Relaxed structures: Fm-3m Al(111) on P-6m2 LiPd(10-11)

8 cells of Al(111) on 4 of LiPd(10-11), with [10-1] along [1-210]; the film is strained by −1.9% and −2.1% in the plane and +1.8% along its normal. The learned potential PET-MAD placed the film on the substrate, for up to three pairs of terminations. DFT then relaxed up to 6 Å on each side of the interface, with the rest of the substrate held and the rest of the film rigid, and the same atoms of each slab alone.

The interface (Al48Li24Pd24), relaxed in r2SCAN+rVV10:
96
Lattice="-5.5204 0 0 0 -9.5394 0 0 0 38.4" pbc="T T F"
Pd -4.134 -8.684 7.144
Pd -1.374 -8.684 7.144
Li -4.136 -6.146 7.141
Li -1.376 -6.146 7.141
Pd -5.514 -3.914 7.144
Pd -2.754 -3.914 7.144
Li -5.516 -1.377 7.141
Li -2.756 -1.377 7.141
Pd -5.517 -7.419 9.11
Pd -2.757 -7.419 9.11
Pd -4.137 -2.649 9.11
Pd -1.377 -2.649 9.11
Li -2.762 -4.889 9.375
Li -0.002 -4.889 9.375
Li -4.142 -0.12 9.375
Li -1.382 -0.12 9.375
Pd -4.139 -6.212 11.155
Pd -1.379 -6.212 11.155
Pd -5.519 -1.442 11.155
Pd -2.759 -1.442 11.155
Li -2.761 -8.401 11.457
Li -0.001 -8.401 11.457
Li -4.141 -3.631 11.457
Li -1.381 -3.631 11.457
Pd -2.78 -4.991 13.26
Pd -0.02 -4.992 13.26
Pd -4.114 -0.223 13.262
Pd -1.354 -0.223 13.262
Li -4.082 -7.213 13.418
Li -1.322 -7.212 13.418
Li -2.809 -2.443 13.418
Li -0.049 -2.443 13.417
Pd -5.283 -8.324 15.277
Pd -2.523 -8.323 15.277
Pd -4.364 -3.555 15.276
Pd -1.604 -3.556 15.276
Li -3.67 -6.013 15.517
Li -0.909 -6.014 15.518
Li -3.207 -1.245 15.517
Li -0.446 -1.246 15.518
Li -3.659 -9.11 17.365
Li -0.899 -9.11 17.364
Li -3.213 -4.339 17.363
Li -0.453 -4.339 17.363
Pd -4.886 -6.81 17.7
Pd -2.126 -6.81 17.701
Pd -4.743 -2.041 17.701
Pd -1.983 -2.041 17.701
Al -3.457 -7.629 19.668
Al -0.696 -7.629 19.668
Al -4.77 -5.233 19.669
Al -2.01 -5.232 19.669
Al -3.411 -2.86 19.669
Al -0.65 -2.86 19.668
Al -4.857 -0.463 19.671
Al -2.097 -0.463 19.67
Al -4.822 -8.391 21.998
Al -2.062 -8.391 21.998
Al -3.431 -6.002 21.973
Al -0.67 -6.002 21.973
Al -4.803 -3.622 21.998
Al -2.043 -3.622 21.998
Al -3.435 -1.233 21.973
Al -0.675 -1.233 21.973
Al -3.433 -9.183 24.327
Al -0.672 -9.183 24.327
Al -4.813 -6.799 24.327
Al -2.053 -6.799 24.327
Al -3.433 -4.414 24.327
Al -0.672 -4.414 24.327
Al -4.813 -2.029 24.327
Al -2.053 -2.029 24.327
Al -3.433 -7.594 26.664
Al -0.672 -7.594 26.664
Al -4.813 -5.209 26.664
Al -2.053 -5.209 26.664
Al -3.433 -2.824 26.664
Al -0.672 -2.824 26.664
Al -4.813 -0.439 26.664
Al -2.053 -0.439 26.664
Al -4.811 -8.392 28.992
Al -2.051 -8.392 28.992
Al -3.431 -6.007 28.992
Al -0.671 -6.007 28.992
Al -4.811 -3.622 28.992
Al -2.051 -3.622 28.992
Al -3.431 -1.237 28.992
Al -0.671 -1.237 28.992
Al -3.434 -9.19 31.346
Al -0.673 -9.19 31.346
Al -4.814 -6.805 31.346
Al -2.054 -6.805 31.346
Al -3.434 -4.42 31.346
Al -0.673 -4.42 31.346
Al -4.814 -2.036 31.346
Al -2.054 -2.036 31.346

The strained slab of Fm-3m Al(111) alone (Al48), relaxed in r2SCAN+rVV10:
48
Lattice="-5.5204 0 0 0 -9.5394 0 0 0 25.6" pbc="T T F"
Al -3.427 -7.595 6.95
Al -0.667 -7.595 6.95
Al -4.807 -5.21 6.95
Al -2.047 -5.21 6.95
Al -3.427 -2.825 6.95
Al -0.667 -2.825 6.95
Al -4.807 -0.44 6.95
Al -2.047 -0.44 6.95
Al -4.806 -8.39 9.299
Al -2.045 -8.39 9.299
Al -3.425 -6.005 9.299
Al -0.665 -6.005 9.299
Al -4.806 -3.62 9.299
Al -2.045 -3.62 9.299
Al -3.425 -1.236 9.299
Al -0.665 -1.236 9.299
Al -3.429 -9.182 11.632
Al -0.669 -9.182 11.632
Al -4.809 -6.797 11.632
Al -2.049 -6.797 11.632
Al -3.429 -4.412 11.632
Al -0.669 -4.412 11.632
Al -4.809 -2.027 11.632
Al -2.049 -2.027 11.632
Al -3.429 -7.592 13.968
Al -0.669 -7.592 13.968
Al -4.809 -5.207 13.968
Al -2.049 -5.207 13.968
Al -3.429 -2.822 13.968
Al -0.669 -2.822 13.968
Al -4.809 -0.438 13.968
Al -2.049 -0.438 13.968
Al -4.807 -8.39 16.297
Al -2.047 -8.39 16.297
Al -3.427 -6.006 16.297
Al -0.667 -6.006 16.297
Al -4.807 -3.621 16.297
Al -2.047 -3.621 16.297
Al -3.427 -1.236 16.297
Al -0.667 -1.236 16.297
Al -3.43 -9.189 18.65
Al -0.67 -9.189 18.65
Al -4.81 -6.804 18.65
Al -2.05 -6.804 18.65
Al -3.43 -4.419 18.65
Al -0.67 -4.419 18.65
Al -4.81 -2.034 18.65
Al -2.05 -2.034 18.65
